Relaxed structures from a DFT study of these cases:
- bulk polar (Pca21) ZrO2; stress-free
- bulk bcc W; stress-free
- a shorted capacitor of polar (Pca21) ZrO2 (001) between W(110) electrodes; 4 cation planes thick, bcc W strained to fit the film, abrupt single-domain model

They can include metastable forms, forms that only their symmetry keeps from distorting, and reference structures, such as a clean host or a free molecule. Many lattices were held, and may come from another functional. Learned potentials proposed many of the starting structures, and made any amorphous part.

A periodic stack of film and electrode (48 O, 55 W and 24 Zr atoms), relaxed in r2SCAN+rVV10 with its third lattice vector free:
127
Lattice="5.2694 0 0 0 15.1772 0 1.7934 -2.5727 21.6555" pbc="T T T"
Zr 2.425 2.57 0.008
Zr 4.999 10.074 0.018
Zr 5.13 15.075 0.04
O 3.345 6.038 0.648
O 3.413 0.963 0.725
O 0.702 6.646 0.677
O 0.771 11.671 0.741
O 0.782 1.557 0.759
O 3.375 11.106 0.811
O 3.997 3.575 1.149
O 1.345 4.046 1.141
O 3.959 8.621 1.189
O 1.325 9.089 1.219
O 4.035 13.692 1.213
O 1.424 14.135 1.199
Zr 2.781 -0.057 2.522
Zr 5.406 2.619 2.511
Zr 2.755 5.009 2.484
Zr 5.377 7.665 2.509
Zr 2.742 10.022 2.533
Zr 5.413 12.694 2.502
O 4.563 5.912 3.112
O 1.925 6.732 3.12
O 4.591 0.879 3.159
O 1.945 1.678 3.171
O 4.544 11.001 3.204
O 1.903 11.738 3.212
O 1.204 14.109 3.746
O 3.842 3.588 3.75
O 1.211 4.024 3.785
O 3.817 8.632 3.766
O 1.178 9.059 3.78
O 3.837 13.703 3.78
Zr 5.062 -0.121 5.015
Zr 5.042 4.978 5.046
Zr 2.373 7.715 5.044
Zr 2.413 12.688 5.036
Zr 2.423 2.649 5.057
Zr 5.028 10.047 5.058
O 3.228 5.942 5.534
O 0.597 6.739 5.536
O 3.312 0.895 5.596
O 0.657 1.655 5.592
O 3.212 10.949 5.644
O 0.595 11.756 5.703
O 3.919 3.657 6.34
O 1.332 14.024 6.301
O 3.936 8.62 6.351
O 1.253 9.115 6.37
O 3.917 13.752 6.379
O 1.285 3.958 6.476
Zr 2.675 -0.075 7.521
Zr 5.247 2.485 7.495
Zr 2.734 5.127 7.493
Zr 5.392 7.692 7.546
Zr 2.795 9.876 7.616
Zr 5.339 12.805 7.577
O 2.087 7.037 7.847
O 4.731 5.786 7.886
O 0.702 0.608 7.959
O 3.289 1.81 8.013
O 4.098 11.318 8.083
O 1.445 11.379 8.476
W 4.869 5.762 9.941
W 2.094 7.281 9.939
W 5.945 0.303 9.959
W 3.162 1.75 10.023
W 3.611 -1.043 10.15
W 4.415 8.625 10.138
W 1.491 9.982 10.133
W 4.032 11.388 10.124
W 1.291 12.765 10.132
W 2.564 4.466 10.248
W 5.487 3.109 10.265
W 5.92 7.901 12.243
W 2.115 -0.347 12.275
W 4.514 1.006 12.298
W 1.635 2.355 12.298
W 4.022 3.784 12.299
W 1.143 5.21 12.283
W 3.531 6.557 12.261
W 3.031 9.298 12.282
W 5.45 10.695 12.301
W 2.575 12.053 12.313
W 4.999 13.451 12.29
W 4.984 5.857 14.442
W 3.523 -1.045 14.488
W 5.928 0.325 14.486
W 3.078 1.704 14.471
W 5.478 3.084 14.478
W 2.598 4.465 14.462
W 2.113 7.249 14.456
W 4.494 8.617 14.477
W 1.607 9.98 14.502
W 4.009 11.373 14.514
W 6.397 12.75 14.509
W 4.049 3.768 16.645
W 6.469 5.148 16.634
W 3.568 6.53 16.637
W 4.926 -1.732 16.704
W 2.094 -0.341 16.683
W 4.497 1.017 16.699
W 1.637 2.394 16.702
W 5.937 7.913 16.668
W 3.064 9.322 16.732
W 2.522 12.049 16.707
W 5.422 10.653 16.754
W 5.03 5.721 18.71
W 5.493 3.149 18.81
W 2.238 7.255 18.754
W 6.242 12.817 18.798
W 3.314 -1.027 18.876
W 5.881 0.217 18.921
W 3.151 1.845 18.857
W 2.577 4.461 18.886
W 4.672 8.446 18.928
W 1.663 9.798 18.948
W 3.903 11.445 18.865
O 2.439 0.545 20.251
O 5.033 1.632 20.275
O 2.404 5.987 20.403
O 4.975 6.841 20.437
O 5.38 11.724 20.357
O 2.631 10.876 20.46
Zr 6.806 2.458 21.628
Zr 4.157 5.164 21.619
Zr 4.289 10.145 21.641
